Relaxed point defects in BiNbO4 (P-1)

Each is one defect in a periodic cell, named by the atoms that it adds and removes. Nearby atoms may have rearranged, and its site needn't be the most stable one. Unless it was free, the lattice is the bulk crystal's, which may come from another functional.

One interstitial Nb atom (Bi12Nb13O48, charge +1), loosely relaxed in r2SCAN:
73
Lattice="5.5366 -7.9268 0.0914 5.5097 -1.9863 -7.7195 11.0708 7.1004 0.1113" pbc="T T T"
O 10.115 0.374 -7.291
O 10.051 -7.21 -7.233
O 15.514 0.056 -7.185
Bi 12.242 -8.47 -6.723
O 14.143 -3.388 -6.627
O 8.501 -3.2 -6.645
Bi 17.877 -1.104 -6.611
Bi 12.269 -0.711 -6.614
O 14.061 4.057 -6.557
Nb 12.487 -4.288 -6.386
O 11.312 -2.677 -6.384
Nb 6.917 -4.183 -6.273
Nb 12.428 3.089 -6.252
O 13.389 -6.205 -6.154
O 16.972 -3.063 -6.246
O 5.81 -2.466 -6.23
O 7.83 -5.95 -5.949
O 13.359 1.387 -5.791
O 10.666 2.492 -5.399
O 10.713 -5.051 -5.304
O 8.33 -0.759 -5.308
Nb 9.476 1.003 -5.288
O 16.189 2.203 -5.347
Nb 9.507 -6.609 -5.16
O 19.583 -1.363 -5.152
Nb 15.087 0.691 -5.066
O 13.799 -1.062 -5.021
O 11.284 -7.56 -4.756
O 16.448 -0.758 -4.791
O 10.897 -0.413 -4.776
Bi 15.217 -2.746 -4.673
Bi 9.626 -2.457 -4.733
Bi 15.046 4.671 -4.659
Nb 12.519 -5.83 -4.196
O 13.015 -3.853 -4.246
O 7.491 -3.811 -4.237
O 12.983 3.606 -4.17
O 8.803 1.329 -3.406
O 9.081 -6.483 -3.349
O 14.728 0.903 -3.242
O 5.653 -2.25 -2.772
Bi 12.515 -0.429 -2.844
Bi 6.964 -7.709 -2.743
O 11.306 -2.41 -2.665
O 16.77 -2.673 -2.573
Bi 6.916 -0.313 -2.619
O 8.436 -1.907 -2.471
O 2.76 -1.526 -2.462
Nb 7.073 -3.647 -2.396
O 11.407 -5.438 -2.296
O 13.92 -2.075 -2.334
Nb 12.556 3.796 -2.322
Nb 12.698 -3.857 -2.244
O 5.956 -5.137 -2.135
O 11.401 2.327 -2.115
O 8.785 -4.314 -1.604
O 14.287 3.089 -1.592
O 8.86 3.413 -1.637
Nb 9.705 -6.024 -1.264
O 10.71 -0.091 -1.332
O 5.15 0.122 -1.298
Nb 15.193 1.358 -1.181
Nb 9.652 1.592 -1.241
O 16.337 -0.355 -1.081
O 8.08 -7.003 -0.913
Bi 9.92 -2.105 -0.877
Bi 4.266 -1.849 -0.889
O 8.037 0.617 -0.893
O 13.633 0.333 -0.823
Bi 9.883 5.587 -0.839
O 6.607 -2.843 -0.463
O 12.12 4.442 -0.256
O 12.133 -3.385 -0.233

One interstitial Nb atom (Bi12Nb13O48, charge -1), loosely relaxed in r2SCAN:
73
Lattice="5.5366 -7.9268 0.0914 5.5097 -1.9863 -7.7195 11.0708 7.1004 0.1113" pbc="T T T"
O 10.034 0.406 -7.254
O 9.992 -7.215 -7.225
O 15.519 0.092 -7.181
Bi 12.216 -8.458 -6.715
O 14.171 -3.378 -6.704
O 8.49 -3.199 -6.636
Bi 17.883 -1.022 -6.598
Bi 12.223 -0.622 -6.585
O 14.062 4.052 -6.57
Nb 12.476 -4.255 -6.333
Nb 6.92 -4.206 -6.266
O 16.998 -3.027 -6.314
O 11.361 -2.621 -6.267
Nb 12.383 3.115 -6.275
O 5.808 -2.45 -6.241
O 13.294 -6.172 -6.104
O 7.789 -5.94 -5.904
O 13.33 1.411 -5.794
O 10.643 -5.003 -5.36
O 16.144 2.266 -5.359
O 10.603 2.525 -5.433
O 8.302 -0.746 -5.304
Nb 9.372 1.038 -5.193
Nb 9.546 -6.62 -5.095
O 19.516 -1.36 -5.124
O 13.806 -1.038 -5.062
Nb 15.082 0.712 -5.076
O 16.494 -0.643 -4.799
O 11.17 -7.716 -4.727
Bi 15.204 -2.76 -4.719
Bi 9.598 -2.435 -4.713
O 10.843 -0.367 -4.736
Bi 15.047 4.688 -4.707
O 13.313 -3.926 -4.29
O 7.456 -3.784 -4.22
O 12.955 3.625 -4.184
Nb 12.364 -5.806 -4.149
O 8.985 -6.479 -3.301
O 14.707 0.918 -3.251
O 8.846 1.388 -3.314
O 11.312 -2.433 -2.756
Bi 12.497 -0.41 -2.842
Bi 6.969 -7.691 -2.73
O 5.627 -2.239 -2.738
O 16.741 -2.702 -2.578
Bi 6.911 -0.25 -2.603
O 8.429 -1.885 -2.477
Nb 7.048 -3.62 -2.373
O 13.916 -2.054 -2.379
O 2.741 -1.521 -2.439
O 11.318 -5.459 -2.251
Nb 12.669 -3.869 -2.332
Nb 12.548 3.805 -2.331
O 5.931 -5.122 -2.115
O 11.428 2.315 -2.082
O 8.731 -4.291 -1.554
O 14.288 3.096 -1.607
O 8.861 3.438 -1.625
O 10.657 -0.101 -1.377
Nb 9.673 -6.016 -1.217
O 5.106 0.125 -1.249
Nb 15.176 1.35 -1.178
Nb 9.629 1.623 -1.249
O 16.29 -0.355 -1.085
O 8.023 -7.011 -0.883
Bi 9.895 -2.105 -0.862
Bi 4.257 -1.868 -0.885
O 13.59 0.346 -0.85
Bi 9.837 5.557 -0.865
O 7.995 0.687 -0.849
O 6.608 -2.812 -0.431
O 12.139 -3.371 -0.251
O 12.113 4.433 -0.254

One interstitial Nb atom (Bi12Nb13O48, charge +5), loosely relaxed in r2SCAN:
73
Lattice="5.5366 -7.9268 0.0914 5.5097 -1.9863 -7.7195 11.0708 7.1004 0.1113" pbc="T T T"
O 9.83 -7.147 -7.279
O 10.14 0.378 -7.339
O 15.434 0.027 -7.178
Nb 9.69 -1.532 -6.922
Bi 12.053 -8.377 -6.844
O 8.58 -3.175 -6.776
Bi 12.649 -0.692 -6.708
Bi 17.746 -1.104 -6.626
O 19.558 -3.675 -6.539
O 13.964 -3.301 -6.509
O 11.25 -2.694 -6.446
O 5.843 -2.473 -6.415
Nb 12.427 -4.433 -6.251
Nb 6.916 -4.175 -6.339
O 16.81 -3.078 -6.266
Nb 12.479 3.179 -6.272
O 13.361 -6.136 -5.887
O 7.762 -5.926 -5.89
O 13.402 1.414 -5.907
O 8.287 -0.812 -5.595
O 10.659 -5.12 -5.419
O 16.244 2.238 -5.409
O 10.7 2.435 -5.434
Nb 9.508 -6.602 -5.317
Nb 9.471 1.057 -5.222
O 10.653 -0.651 -5.087
Nb 15.123 0.772 -5.089
O 13.848 -1.012 -4.958
O 10.769 -8.081 -4.927
O 19.212 -1.295 -4.943
O 16.457 -0.702 -4.758
Bi 15.124 4.951 -4.704
Bi 15.131 -2.767 -4.609
O 7.503 -3.735 -4.234
O 12.954 3.625 -4.246
O 12.899 -3.949 -4.134
Bi 9.688 -2.595 -4.093
O 9.097 1.11 -3.386
O 9.129 -6.435 -3.337
O 14.684 0.961 -3.275
Bi 18.053 -0.707 -2.918
O 5.735 -2.084 -2.77
Bi 12.55 -0.338 -2.779
Bi 6.961 -0.015 -2.778
O 16.807 -2.588 -2.619
O 11.225 -2.349 -2.56
O 2.824 -1.535 -2.568
O 8.423 -1.712 -2.507
Nb 7.032 -3.54 -2.423
Nb 12.561 3.833 -2.432
Nb 12.697 -3.807 -2.273
O 13.854 -2.039 -2.279
O 11.413 2.35 -2.15
O 11.535 -5.374 -2.063
O 5.881 -4.957 -2.108
O 8.854 -4.14 -1.721
O 14.275 3.123 -1.71
O 8.814 3.399 -1.676
Nb 9.69 -5.855 -1.597
Nb 15.137 1.349 -1.276
Nb 9.727 1.647 -1.305
O 10.808 -0.038 -1.193
Bi 4.307 -2.095 -1.071
O 16.306 -0.258 -1.099
O 5.095 0.174 -1.118
O 8.08 0.616 -0.99
O 13.555 0.369 -0.928
Bi 9.919 5.687 -0.793
O 2.76 0.996 -0.729
Bi 9.918 -1.935 -0.617
O 12.094 -3.225 -0.254
O 6.696 -2.883 -0.347
O 12.163 4.438 -0.289

One interstitial Nb atom (Bi12Nb13O48, atomic moments summing to 0.9 μB), loosely relaxed in r2SCAN:
73
Lattice="5.5366 -7.9268 0.0914 5.5097 -1.9863 -7.7195 11.0708 7.1004 0.1113" pbc="T T T"
O 10.056 0.406 -7.259
O 9.994 -7.203 -7.228
O 15.517 0.084 -7.189
Bi 12.218 -8.454 -6.711
O 14.158 -3.385 -6.685
O 8.489 -3.199 -6.635
Bi 17.868 -1.046 -6.601
Bi 12.241 -0.649 -6.604
O 14.062 4.062 -6.567
Nb 12.472 -4.264 -6.355
Nb 6.912 -4.199 -6.27
O 16.98 -3.039 -6.289
O 11.348 -2.636 -6.294
Nb 12.401 3.116 -6.268
O 5.807 -2.451 -6.238
O 13.332 -6.184 -6.093
O 7.784 -5.946 -5.916
O 13.334 1.405 -5.796
O 16.149 2.255 -5.354
O 10.626 2.518 -5.413
O 10.66 -5.021 -5.335
O 8.302 -0.742 -5.301
Nb 9.421 1.032 -5.213
Nb 9.511 -6.616 -5.106
O 19.527 -1.354 -5.132
O 13.799 -1.041 -5.057
Nb 15.077 0.711 -5.072
O 16.466 -0.683 -4.798
O 10.852 -0.371 -4.753
O 11.184 -7.667 -4.739
Bi 15.191 -2.751 -4.702
Bi 9.591 -2.435 -4.718
Bi 15.055 4.69 -4.695
O 13.213 -3.898 -4.27
Nb 12.374 -5.809 -4.163
O 7.464 -3.791 -4.222
O 12.968 3.623 -4.182
O 8.813 1.357 -3.352
O 9.01 -6.471 -3.309
O 14.705 0.917 -3.25
Bi 12.509 -0.407 -2.834
Bi 6.951 -7.691 -2.731
O 11.312 -2.425 -2.724
O 5.632 -2.237 -2.741
O 16.747 -2.685 -2.579
Bi 6.908 -0.265 -2.601
O 8.422 -1.892 -2.466
Nb 7.048 -3.625 -2.383
O 13.917 -2.054 -2.361
O 2.735 -1.513 -2.441
O 11.327 -5.438 -2.262
Nb 12.672 -3.854 -2.296
Nb 12.547 3.81 -2.337
O 5.93 -5.123 -2.123
O 11.406 2.33 -2.101
O 8.736 -4.299 -1.563
O 14.282 3.104 -1.606
O 8.841 3.43 -1.624
O 10.669 -0.092 -1.367
O 5.118 0.134 -1.259
Nb 9.668 -6.012 -1.219
Nb 15.175 1.364 -1.175
Nb 9.635 1.619 -1.249
O 16.296 -0.348 -1.082
O 8.036 -7.008 -0.886
Bi 9.901 -2.098 -0.863
Bi 4.246 -1.855 -0.888
O 8.009 0.666 -0.859
Bi 9.851 5.573 -0.855
O 13.593 0.352 -0.848
O 6.598 -2.835 -0.429
O 12.112 4.441 -0.254
O 12.135 -3.366 -0.24

One interstitial Nb atom (Bi12Nb13O48, charge +2, atomic moments summing to 0.9 μB), loosely relaxed in r2SCAN:
73
Lattice="5.5366 -7.9268 0.0914 5.5097 -1.9863 -7.7195 11.0708 7.1004 0.1113" pbc="T T T"
O 10.047 -7.237 -7.243
O 15.53 0.145 -7.167
O 9.876 0.392 -7.24
Bi 12.233 -8.444 -6.76
O 13.962 -3.423 -6.737
Bi 17.729 -1.052 -6.688
O 8.536 -3.121 -6.564
O 14.111 4.195 -6.555
Bi 12.212 -0.492 -6.537
O 5.803 -2.458 -6.374
Nb 6.895 -4.14 -6.261
O 16.898 -3.051 -6.269
O 11.406 -2.646 -6.281
Nb 12.507 3.226 -6.239
Nb 12.349 -4.547 -6.074
O 7.766 -5.93 -5.898
O 13.352 1.446 -5.801
O 13.29 -6.296 -5.725
O 10.686 2.485 -5.475
O 10.551 -5.094 -5.402
O 16.223 2.244 -5.349
Nb 9.438 -6.652 -5.188
Nb 9.503 1.075 -5.17
O 19.348 -1.321 -5.132
O 13.746 -0.994 -5.05
O 8.17 -0.795 -5.051
Nb 15.086 0.752 -5.097
O 5.37 -0.158 -4.947
O 16.38 -0.745 -4.795
O 10.821 -0.407 -4.805
Bi 15.093 -2.695 -4.67
Bi 9.653 -2.478 -4.731
Bi 15.099 4.914 -4.687
O 13.042 -4.03 -4.169
O 7.448 -3.659 -4.213
O 12.996 3.624 -4.193
O 9.179 -6.509 -3.338
Bi 6.961 -0.031 -3.3
O 14.693 0.946 -3.263
O 9.123 1.222 -3.313
Bi 6.932 -7.674 -2.85
Bi 12.554 -0.337 -2.77
O 16.761 -2.654 -2.607
O 11.34 -2.345 -2.618
O 2.769 -1.466 -2.632
O 5.876 -1.96 -2.488
O 13.947 -2.036 -2.401
Nb 12.559 3.82 -2.371
Nb 12.654 -3.839 -2.318
Nb 7.128 -3.615 -2.346
O 5.915 -5.052 -2.211
O 11.451 -5.268 -2.063
O 8.318 -1.716 -2.112
O 11.437 2.373 -2.039
O 8.834 -4.294 -1.712
O 14.318 3.18 -1.592
O 8.802 3.419 -1.649
Nb 9.705 -6.05 -1.248
O 10.774 -0.045 -1.164
O 5.281 0.225 -1.161
Nb 15.207 1.414 -1.218
Nb 9.611 1.627 -1.247
O 16.326 -0.307 -1.148
O 2.544 0.848 -1.062
Bi 4.003 -1.744 -0.882
O 13.628 0.385 -0.866
Bi 9.9 5.636 -0.877
O 8.016 0.697 -0.833
Bi 10.066 -2.08 -0.739
Nb 6.907 -1.129 -0.534
O 6.684 -3.212 -0.268
O 12.26 4.556 -0.278
O 12.266 -3.224 -0.23

One interstitial Nb atom (Bi12Nb13O48, charge +4, atomic moments summing to 0.9 μB), loosely relaxed in r2SCAN:
73
Lattice="5.5366 -7.9268 0.0914 5.5097 -1.9863 -7.7195 11.0708 7.1004 0.1113" pbc="T T T"
O 9.807 -7.175 -7.269
O 10.093 0.481 -7.322
O 15.439 0.031 -7.181
Nb 9.689 -1.49 -6.953
Bi 12.048 -8.36 -6.82
O 8.579 -3.199 -6.763
Bi 12.618 -0.706 -6.694
Bi 17.758 -1.078 -6.622
O 19.559 -3.69 -6.536
O 14.005 -3.322 -6.517
Nb 6.935 -4.164 -6.352
O 11.284 -2.729 -6.41
O 5.84 -2.473 -6.421
Nb 12.429 -4.402 -6.26
O 16.831 -3.053 -6.265
Nb 12.463 3.179 -6.274
O 13.346 -6.137 -5.871
O 7.769 -5.93 -5.884
O 13.383 1.413 -5.9
O 8.274 -0.782 -5.579
O 10.666 -5.154 -5.414
O 16.238 2.234 -5.413
O 10.679 2.498 -5.412
Nb 9.495 -6.607 -5.259
Nb 9.462 1.092 -5.221
O 10.669 -0.603 -5.104
Nb 15.118 0.775 -5.097
O 13.843 -1.029 -4.972
O 10.769 -8.097 -4.914
O 19.209 -1.307 -4.936
O 16.455 -0.699 -4.764
Bi 15.115 4.932 -4.71
Bi 15.162 -2.776 -4.627
O 7.493 -3.731 -4.251
Bi 9.682 -2.565 -4.2
O 12.955 3.63 -4.241
O 12.92 -3.966 -4.137
O 9.098 1.128 -3.376
O 9.128 -6.442 -3.311
O 14.681 0.95 -3.278
Bi 18.064 -0.705 -2.887
O 5.736 -2.085 -2.774
Bi 12.553 -0.345 -2.787
Bi 6.965 -0.028 -2.779
O 16.811 -2.597 -2.611
O 11.232 -2.358 -2.601
O 2.83 -1.533 -2.556
O 8.418 -1.719 -2.524
Nb 7.047 -3.543 -2.431
Nb 12.566 3.825 -2.418
Nb 12.687 -3.805 -2.285
O 13.856 -2.041 -2.274
O 11.415 2.344 -2.155
O 11.535 -5.378 -2.052
O 5.881 -4.951 -2.106
O 8.837 -4.161 -1.728
O 14.286 3.121 -1.711
O 8.807 3.401 -1.663
Nb 9.701 -5.861 -1.517
Nb 15.143 1.348 -1.257
Nb 9.718 1.646 -1.311
O 10.809 -0.039 -1.204
Bi 4.322 -2.096 -1.063
O 16.306 -0.268 -1.107
O 5.149 0.157 -1.116
O 8.086 0.602 -0.981
O 13.552 0.365 -0.934
O 2.721 0.96 -0.75
Bi 9.917 5.67 -0.793
Bi 9.908 -1.944 -0.69
O 6.702 -2.885 -0.353
O 12.081 -3.216 -0.256
O 12.158 4.417 -0.301

One interstitial Bi atom (Bi13Nb12O48, charge +3), loosely relaxed in r2SCAN:
73
Lattice="5.5366 -7.9268 0.0914 5.5097 -1.9863 -7.7195 11.0708 7.1004 0.1113" pbc="T T T"
O 10.052 -7.209 -7.283
O 15.511 0.15 -7.186
O 9.831 0.251 -7.172
Bi 17.599 -1.129 -6.76
Bi 12.279 -0.709 -6.651
Bi 6.732 -0.525 -6.734
O 8.551 -3.187 -6.63
O 14.071 4.191 -6.564
O 14.099 -3.475 -6.502
Nb 12.457 -4.362 -6.433
O 11.385 -2.726 -6.372
O 5.806 -2.487 -6.4
Nb 6.935 -4.132 -6.325
O 7.661 -6.003 -6.075
O 16.833 -3.083 -6.148
Nb 12.518 3.21 -6.112
O 13.34 1.415 -5.882
O 13.255 -6.183 -5.757
O 10.679 -5.183 -5.535
O 10.671 2.404 -5.457
Nb 9.262 -6.778 -5.413
O 16.21 2.237 -5.366
O 19.307 -1.342 -5.153
Nb 9.508 0.99 -5.168
O 13.743 -1.036 -5.065
O 8.206 -0.818 -5.065
Nb 15.073 0.769 -5.115
O 5.34 -0.173 -5.014
Bi 4.111 -2.182 -4.751
O 16.341 -0.744 -4.789
O 10.863 -0.446 -4.843
Bi 9.646 -2.496 -4.738
Bi 15.12 -2.713 -4.577
O 7.53 -3.848 -4.29
O 12.993 3.595 -4.17
O 12.804 -4.032 -4.028
Bi 11.75 -5.995 -3.846
O 9.351 -6.358 -3.529
O 14.648 0.984 -3.283
O 9.087 1.203 -3.317
O 5.75 -2.233 -2.779
Bi 12.508 -0.222 -2.81
Bi 17.966 -0.64 -2.745
Bi 7.246 -0.482 -2.723
O 16.814 -2.616 -2.589
O 11.306 -2.167 -2.596
O 2.843 -1.499 -2.649
Nb 7.095 -3.729 -2.46
O 8.57 -2.066 -2.433
O 13.919 -1.941 -2.304
Nb 12.599 3.835 -2.308
O 5.911 -5.148 -2.233
Nb 12.651 -3.533 -2.113
O 11.444 2.358 -2.083
O 11.323 -4.987 -1.884
O 14.331 3.182 -1.584
O 8.775 3.447 -1.617
O 8.641 -4.443 -1.547
O 5.29 0.272 -1.453
Nb 15.177 1.401 -1.26
Nb 9.626 1.708 -1.275
Nb 9.61 -6.083 -1.167
O 16.304 -0.317 -1.174
O 10.843 0.008 -1.083
O 2.553 0.727 -1.096
Bi 4.289 -1.668 -1.027
O 13.608 0.418 -0.866
O 8.156 0.535 -0.883
Bi 9.941 5.673 -0.761
Bi 10.03 -1.993 -0.699
O 6.669 -2.869 -0.461
O 12.176 4.535 -0.333
O 12.152 -3.088 -0.192

One interstitial Bi atom (Bi13Nb12O48, charge +1), loosely relaxed in r2SCAN:
73
Lattice="5.5366 -7.9268 0.0914 5.5097 -1.9863 -7.7195 11.0708 7.1004 0.1113" pbc="T T T"
O 9.885 -7.273 -7.302
O 15.755 0.303 -7.2
O 9.877 0.39 -7.221
Bi 12.235 -8.425 -6.747
O 8.454 -3.245 -6.727
Bi 17.732 -1.107 -6.618
Bi 12.183 -0.641 -6.563
O 14.062 4.242 -6.58
O 14.115 -3.581 -6.514
Nb 6.838 -4.182 -6.38
O 5.8 -2.464 -6.408
Nb 12.43 -4.426 -6.331
O 11.44 -2.752 -6.335
Nb 12.476 3.217 -6.217
O 16.849 -3.085 -6.139
O 7.622 -6.03 -6.022
O 13.371 1.42 -5.937
O 13.248 -6.271 -5.753
O 10.556 -5.193 -5.632
O 10.738 2.362 -5.457
Nb 9.331 -6.615 -5.302
O 8.249 -0.795 -5.288
O 16.155 2.299 -5.323
O 13.798 -1.025 -5.159
Nb 15.06 0.774 -5.119
Nb 9.492 0.985 -5.131
O 19.273 -1.32 -5.031
O 10.8 -8.059 -4.945
Bi 4.087 -2.166 -4.811
O 16.36 -0.72 -4.788
Bi 9.506 -2.489 -4.727
O 10.786 -0.449 -4.713
Bi 15.109 -2.73 -4.639
O 7.489 -3.875 -4.345
O 13.039 3.632 -4.216
O 12.883 -4.109 -4.088
Bi 6.515 1.372 -3.793
O 9.208 -6.392 -3.417
O 14.59 0.981 -3.314
O 9.003 1.361 -3.336
Bi 18.015 -0.619 -2.76
Bi 12.437 -0.245 -2.784
O 5.743 -2.261 -2.696
O 8.615 -2.083 -2.683
O 16.812 -2.615 -2.633
O 11.329 -2.278 -2.637
Nb 7.054 -3.706 -2.519
O 2.802 -1.483 -2.493
O 13.889 -1.932 -2.384
Nb 12.606 3.853 -2.393
O 5.882 -5.132 -2.257
Nb 12.682 -3.668 -2.252
O 11.517 2.32 -2.19
O 11.435 -5.144 -1.909
Bi 7.196 -0.587 -1.785
O 8.94 3.614 -1.725
O 8.691 -4.339 -1.598
O 14.315 3.178 -1.619
O 5.062 0.203 -1.301
Nb 15.144 1.366 -1.267
Nb 9.593 -6.022 -1.19
O 16.272 -0.303 -1.228
O 10.581 -0.025 -1.249
Nb 9.744 1.835 -1.232
O 7.982 -7.023 -0.959
Bi 9.938 -2.145 -0.874
Bi 4.234 -1.846 -0.901
O 13.535 0.399 -0.907
Bi 15.402 -2.255 -0.769
O 8.056 1.213 -0.688
O 12.07 4.448 -0.35
O 6.664 -3.069 -0.341
O 12.195 -3.11 -0.245

One interstitial Bi atom (Bi13Nb12O48, charge +5), loosely relaxed in r2SCAN:
73
Lattice="5.5366 -7.9268 0.0914 5.5097 -1.9863 -7.7195 11.0708 7.1004 0.1113" pbc="T T T"
O 9.915 -7.127 -7.268
O 10.218 0.282 -7.259
Bi 9.528 -1.687 -7.14
O 15.417 0.034 -7.125
O 8.598 -3.495 -6.933
Bi 12.018 -8.321 -6.787
Bi 17.729 -1.105 -6.613
Bi 12.529 -0.675 -6.624
O 14.029 4.217 -6.582
O 13.973 -3.307 -6.465
O 5.913 -2.475 -6.39
Nb 6.828 -4.23 -6.329
O 16.802 -3.088 -6.266
O 11.27 -2.582 -6.263
Nb 12.457 -4.488 -6.204
Nb 12.479 3.177 -6.237
O 13.353 -6.19 -5.852
O 7.735 -5.984 -5.918
O 13.376 1.425 -5.811
O 8.386 -0.904 -5.524
Nb 9.498 -6.589 -5.373
O 10.666 -5.117 -5.422
O 16.206 2.234 -5.353
O 10.661 2.451 -5.421
Nb 15.103 0.728 -5.074
Nb 9.524 1.032 -5.125
O 10.758 -8.079 -4.904
O 19.218 -1.302 -4.932
O 13.816 -1.006 -4.895
O 16.45 -0.708 -4.727
Bi 15.1 4.95 -4.659
Bi 15.109 -2.757 -4.575
O 10.811 -0.44 -4.645
O 7.54 -3.809 -4.262
O 12.913 3.637 -4.209
O 12.929 -3.948 -4.092
Bi 9.798 -2.433 -4.106
O 9.126 -6.385 -3.367
O 8.98 1.207 -3.331
O 14.712 0.954 -3.225
Bi 18.111 -0.737 -2.878
O 5.777 -2.103 -2.847
Bi 12.494 -0.308 -2.768
Bi 6.939 -0.007 -2.746
O 16.798 -2.577 -2.567
Nb 7.099 -3.512 -2.488
O 11.277 -2.302 -2.506
O 8.419 -1.7 -2.477
O 2.838 -1.604 -2.541
Nb 12.486 3.798 -2.395
O 13.875 -2.032 -2.278
Nb 12.738 -3.754 -2.232
O 11.345 2.308 -2.193
O 11.562 -5.36 -2.083
O 5.841 -4.815 -2.032
Nb 9.737 -5.799 -1.688
O 8.901 -4.11 -1.674
O 14.156 3.049 -1.612
O 8.842 3.461 -1.582
O 5.07 0.121 -1.27
Nb 15.146 1.273 -1.291
Nb 9.659 1.648 -1.255
O 10.758 -0.016 -1.162
Bi 4.36 -2.34 -1.123
O 16.373 -0.232 -1.052
O 8.014 0.654 -0.933
O 8.194 -6.856 -0.785
O 13.603 0.319 -0.816
Bi 9.912 5.688 -0.774
Bi 9.907 -1.924 -0.546
O 6.734 -2.822 -0.303
O 11.979 4.344 -0.258
O 12.088 -3.255 -0.216

One interstitial Bi atom (Bi13Nb12O48, charge +2, atomic moments summing to 0.9 μB), loosely relaxed in r2SCAN:
73
Lattice="5.5366 -7.9268 0.0914 5.5097 -1.9863 -7.7195 11.0708 7.1004 0.1113" pbc="T T T"
O 9.895 -7.226 -7.304
O 15.7 0.259 -7.204
O 9.872 0.377 -7.207
Bi 12.234 -8.433 -6.735
O 8.491 -3.263 -6.703
Bi 17.705 -1.121 -6.653
Bi 12.215 -0.641 -6.599
O 14.059 4.218 -6.582
O 14.123 -3.496 -6.532
Nb 12.464 -4.341 -6.393
Nb 6.856 -4.185 -6.368
O 5.812 -2.471 -6.395
O 11.408 -2.73 -6.324
Nb 12.481 3.218 -6.179
O 16.851 -3.088 -6.126
O 7.608 -6.037 -6.024
O 13.367 1.419 -5.936
O 13.254 -6.204 -5.79
O 10.655 -5.258 -5.561
O 10.714 2.371 -5.43
Nb 9.29 -6.675 -5.314
O 8.235 -0.79 -5.265
O 16.167 2.287 -5.334
O 19.279 -1.325 -5.064
O 13.774 -1.015 -5.124
Nb 15.058 0.773 -5.115
Nb 9.499 0.975 -5.123
O 10.806 -8.062 -4.951
Bi 4.115 -2.172 -4.798
O 16.35 -0.731 -4.791
Bi 9.522 -2.48 -4.73
O 10.799 -0.437 -4.725
Bi 15.129 -2.702 -4.602
O 7.513 -3.88 -4.329
O 13.024 3.611 -4.206
O 12.862 -4.111 -4.066
Bi 11.978 -6.249 -3.884
O 9.25 -6.39 -3.433
O 14.618 0.983 -3.305
O 8.951 1.295 -3.32
O 5.71 -2.281 -2.769
Bi 12.458 -0.25 -2.796
Bi 17.993 -0.625 -2.734
O 16.793 -2.623 -2.627
O 11.32 -2.265 -2.63
O 8.599 -2.065 -2.617
Nb 7.07 -3.709 -2.509
O 2.785 -1.491 -2.508
O 13.903 -1.96 -2.363
Nb 12.589 3.836 -2.38
O 5.902 -5.128 -2.2
Nb 12.671 -3.636 -2.183
O 11.47 2.322 -2.17
Bi 7.111 -0.518 -2.128
O 11.428 -5.138 -1.908
O 8.868 3.532 -1.653
O 8.688 -4.356 -1.584
O 14.293 3.162 -1.626
O 5.088 0.191 -1.283
Nb 15.145 1.371 -1.258
Nb 9.596 -6.031 -1.177
O 16.278 -0.316 -1.194
O 10.678 -0.038 -1.221
Nb 9.712 1.769 -1.231
O 7.998 -7.049 -0.957
Bi 4.223 -1.834 -0.918
O 13.555 0.384 -0.899
Bi 9.968 -2.113 -0.839
Bi 9.883 5.661 -0.824
O 8.111 0.908 -0.66
O 6.718 -2.869 -0.439
O 12.089 4.458 -0.343
O 12.156 -3.112 -0.231

One interstitial Bi atom (Bi13Nb12O48, charge +4, atomic moments summing to 0.9 μB), loosely relaxed in r2SCAN:
73
Lattice="5.5366 -7.9268 0.0914 5.5097 -1.9863 -7.7195 11.0708 7.1004 0.1113" pbc="T T T"
O 10.06 -7.201 -7.283
O 15.466 0.111 -7.188
O 9.813 0.246 -7.174
Bi 17.591 -1.128 -6.766
Bi 6.732 -0.534 -6.736
O 8.551 -3.171 -6.631
Bi 12.288 -0.714 -6.63
O 14.069 4.175 -6.568
O 14.102 -3.462 -6.511
Nb 12.462 -4.352 -6.432
O 11.384 -2.728 -6.355
O 5.796 -2.492 -6.403
Nb 6.93 -4.133 -6.325
O 16.835 -3.091 -6.167
O 7.663 -5.999 -6.066
Nb 12.52 3.197 -6.113
O 13.331 1.404 -5.87
O 13.238 -6.187 -5.743
O 10.681 -5.174 -5.523
Nb 9.262 -6.789 -5.429
O 16.213 2.22 -5.38
O 10.663 2.411 -5.446
O 19.309 -1.35 -5.163
Nb 9.512 0.993 -5.166
Nb 15.067 0.76 -5.103
O 13.741 -1.04 -5.045
O 8.163 -0.813 -5.012
O 10.88 -8.098 -4.939
Bi 4.103 -2.189 -4.766
O 16.34 -0.751 -4.787
O 10.852 -0.447 -4.85
Bi 9.64 -2.499 -4.734
Bi 15.135 -2.716 -4.576
O 7.529 -3.828 -4.283
O 12.99 3.595 -4.172
O 12.799 -4.062 -4.027
Bi 11.75 -6.004 -3.871
O 9.395 -6.373 -3.533
O 14.639 0.994 -3.276
O 9.083 1.187 -3.314
O 5.784 -2.164 -2.769
Bi 17.975 -0.642 -2.757
Bi 12.5 -0.225 -2.81
Bi 7.229 -0.447 -2.697
O 16.82 -2.611 -2.592
O 11.301 -2.189 -2.595
O 2.845 -1.502 -2.646
Nb 7.106 -3.722 -2.45
O 8.546 -2.008 -2.405
O 13.914 -1.947 -2.305
Nb 12.602 3.837 -2.312
O 5.894 -5.102 -2.237
Nb 12.662 -3.528 -2.11
O 11.44 2.358 -2.081
O 11.36 -5.05 -1.903
O 8.681 -4.42 -1.578
O 14.333 3.194 -1.577
O 8.799 3.46 -1.624
O 5.316 0.239 -1.454
Nb 15.17 1.4 -1.259
Nb 9.635 1.722 -1.292
Nb 9.628 -6.074 -1.179
O 16.317 -0.298 -1.185
O 10.835 0.008 -1.088
O 2.579 0.737 -1.122
Bi 4.275 -1.687 -1.018
O 13.605 0.416 -0.862
O 8.111 0.549 -0.921
Bi 9.958 5.682 -0.765
Bi 10.037 -1.987 -0.675
O 6.664 -2.875 -0.455
O 12.176 4.537 -0.329
O 12.137 -3.136 -0.194
